Relaxed crystal structures

Sr4GaSi3 (Pmm2), relaxed in r2SCAN:
{"group": "Pmm2", "cell": {"a": 4.152, "b": 4.782, "c": 11.514}, "sites": [["Sr", "1a", 0, 0, 0], ["Sr", "1b", 0, 0.5, 0.4934], ["Sr", "1c", 0.5, 0, 0.2729], ["Sr", "1d", 0.5, 0.5, 0.7748], ["Ga", "1a", 0, 0, 0.6974], ["Si", "1b", 0, 0.5, 0.1976], ["Si", "1c", 0.5, 0, 0.5683], ["Si", "1d", 0.5, 0.5, 0.0744]]}

Rh4Si3As (Pm), relaxed in r2SCAN:
{"group": "Pm", "cell": {"a": 5.501, "b": 3.333, "c": 6.219, "beta": 90.12}, "sites": [["Rh", "1a", 0, 0, 0], ["Rh", "1a", 0.4958, 0, 0.9009], ["Rh", "1b", 0.5001, 0.5, 0.4899], ["Rh", "1b", 1.002, 0.5, 0.3968], ["Si", "1a", 0.1943, 0, 0.6205], ["Si", "1a", 0.6804, 0, 0.2623], ["Si", "1b", 0.3186, 0.5, 0.1284], ["As", "1b", 0.821, 0.5, 0.7649]]}

Co4ZnSi3 (R3), relaxed in r2SCAN:
{"group": "R3", "cell": {"a": 6.229, "c": 7.838}, "sites": [["Co", "3a", 0, 0, 0], ["Co", "9b", 0.0129, 0.2571, 0.466], ["Zn", "3a", 0, 0, 0.6966], ["Si", "9b", 0.1005, 0.7102, 0.9038]]}

CaPd4Si3 (P4/mmm), relaxed in r2SCAN:
{"group": "P4/mmm", "cell": {"a": 4.104, "c": 7.84}, "sites": [["Ca", "1a", 0, 0, 0], ["Pd", "4i", 0, 0.5, 0.319], ["Si", "1b", 0, 0, 0.5], ["Si", "2h", 0.5, 0.5, 0.1523]]}

CaPd4Si3 (P21/m), relaxed in r2SCAN:
{"group": "P2_1/m", "cell": {"a": 6.852, "b": 4.031, "c": 9.775, "beta": 100.9}, "sites": [["Ca", "2e", 0.1942, 0.25, 0.7662], ["Pd", "2e", 0.9252, 0.75, 0.8949], ["Pd", "2e", 0.5298, 0.75, 0.9035], ["Pd", "2e", 0.1506, 0.75, 0.5106], ["Pd", "2e", 0.6783, 0.25, 0.7289], ["Si", "2e", 0.2529, 0.75, 0.0198], ["Si", "2e", 0.854, 0.75, 0.634], ["Si", "2e", 0.4811, 0.75, 0.6527]]}

SrRh4Si3 (P4/mmm), relaxed in r2SCAN:
{"group": "P4/mmm", "cell": {"a": 4.05, "c": 8.101}, "sites": [["Sr", "1a", 0, 0, 0], ["Rh", "4i", 0, 0.5, 0.327], ["Si", "1b", 0, 0, 0.5], ["Si", "2h", 0.5, 0.5, 0.1839]]}

SrRh4Si3 (P21/m), relaxed in r2SCAN:
{"group": "P2_1/m", "cell": {"a": 6.895, "b": 3.928, "c": 9.639, "beta": 100.77}, "sites": [["Sr", "2e", 0.1884, 0.25, 0.7718], ["Rh", "2e", 0.9209, 0.75, 0.8971], ["Rh", "2e", 0.5284, 0.75, 0.9024], ["Rh", "2e", 0.1467, 0.75, 0.5156], ["Rh", "2e", 0.6679, 0.25, 0.7181], ["Si", "2e", 0.2563, 0.75, 0.0351], ["Si", "2e", 0.842, 0.75, 0.6268], ["Si", "2e", 0.4711, 0.75, 0.6467]]}
